Relaxed surfaces of Ba4Cu2O7 (Cmmm)

Miller indices refer to the conventional cell with roughly a = 8.6 Å, b = 15.9 Å, c = 3.8 Å. A slab's termination, or an adsorbate's site, needn't be the most stable one. Unless it was free, the lattice is the bulk crystal's, which may come from another functional.

A (131) slab (32 Ba, 16 Cu and 56 O atoms), relaxed in r2SCAN:
104
Lattice="9.8665 0 0 4.513 17.7994 0 0 0 27.1853" pbc="T T F"
Ba 6.772 15.67 8.04
O 9.877 6.708 8.278
O 11.939 15.463 8.402
O 4.491 16.503 8.448
Ba 7.672 0.032 8.598
Ba 9.74 9.113 8.608
O 2.903 0.116 8.934
Cu 11.148 5.711 9.032
Cu 13.602 14.89 9.008
O 5.127 9.15 9.062
O 5.234 1.311 9.244
O 7.531 10.237 9.169
Ba 2.925 2.678 9.453
Ba 5.141 11.668 9.481
O 10.378 4.239 9.638
Ba 8.115 5.683 9.725
O 12.876 13.322 9.666
O 5.374 14.401 9.682
Cu 8.989 17.505 9.722
O 2.816 5.404 9.77
Cu 6.695 8.684 9.758
Ba 10.572 14.287 9.901
O 8.321 15.833 10.126
O 6.031 7.088 10.398
Ba 3.569 7.958 10.69
O 8.362 8.268 10.7
O 10.784 9.224 10.94
Ba 5.53 17.093 10.918
O 10.515 17.163 10.864
O 8.422 0.371 11.139
Ba 6.286 1.893 11.511
Ba 8.527 10.803 11.537
Cu 9.966 7.706 11.615
O 1.58 1.846 11.656
O 3.9 10.773 11.668
Cu 12.142 16.623 11.75
O 3.85 2.998 11.953
O 6.189 11.918 12.024
O 9.113 6.145 12.135
Ba 1.484 4.557 12.202
Ba 3.893 13.526 12.212
O 11.34 15.04 12.277
Cu 3.07 1.46 12.583
O 11.4 7.312 12.637
Cu 5.388 10.351 12.578
Ba 9.026 16.221 12.722
O 13.601 16.238 12.743
Ba 6.875 7.336 12.817
O 4.621 8.767 13.125
O 6.82 17.705 13.213
Ba 11.966 9.892 13.45
O 4.671 1.067 13.602
O 7 9.915 13.583
Ba 9.572 1.089 13.735
O 9.365 11.075 13.973
O 7.05 2.215 14.061
Ba 4.797 3.645 14.368
O 12.45 12.543 14.442
O 10.138 3.67 14.549
Ba 7.159 12.56 14.463
Cu 6.284 0.63 14.607
Cu 8.602 9.521 14.603
O 4.844 13.741 14.909
Ba 10.187 6.425 14.983
Ba 12.292 15.254 14.973
O 2.559 4.836 15.05
O 7.821 7.983 15.232
O 9.996 16.863 15.162
Cu 4.042 12.158 15.435
O 7.772 0.208 15.517
O 10.091 9.135 15.53
Ba 3.144 0.178 15.648
Cu 1.706 3.275 15.571
Ba 5.385 9.088 15.674
O 3.249 10.61 16.047
O 0.888 1.757 16.245
O 5.669 11.617 16.321
Ba 10.654 11.688 16.267
O 3.31 2.713 16.485
Ba 8.103 3.024 16.496
O 5.64 3.893 16.787
O 7.864 12.947 17.06
Ba 5.613 14.493 17.284
Cu 4.976 2.297 17.427
O 8.856 5.577 17.416
Ba 3.557 5.298 17.461
O 11.16 6.743 17.548
Cu 7.196 11.276 17.463
O 10.81 14.379 17.503
O 13.175 15.458 17.519
Ba 8.747 8.304 17.732
Ba 11.043 17.113 17.704
O 6.438 9.67 17.941
O 4.141 0.744 18.016
O 6.545 1.831 18.123
Cu 10.39 5.27 18.154
Cu 12.449 13.891 18.178
O 8.769 10.865 18.251
Ba 1.932 1.868 18.577
Ba 3.999 10.949 18.587
O 11.693 12.278 18.737
O 4.245 13.318 18.783
O 1.794 4.273 18.907
Ba 9.412 13.11 19.145
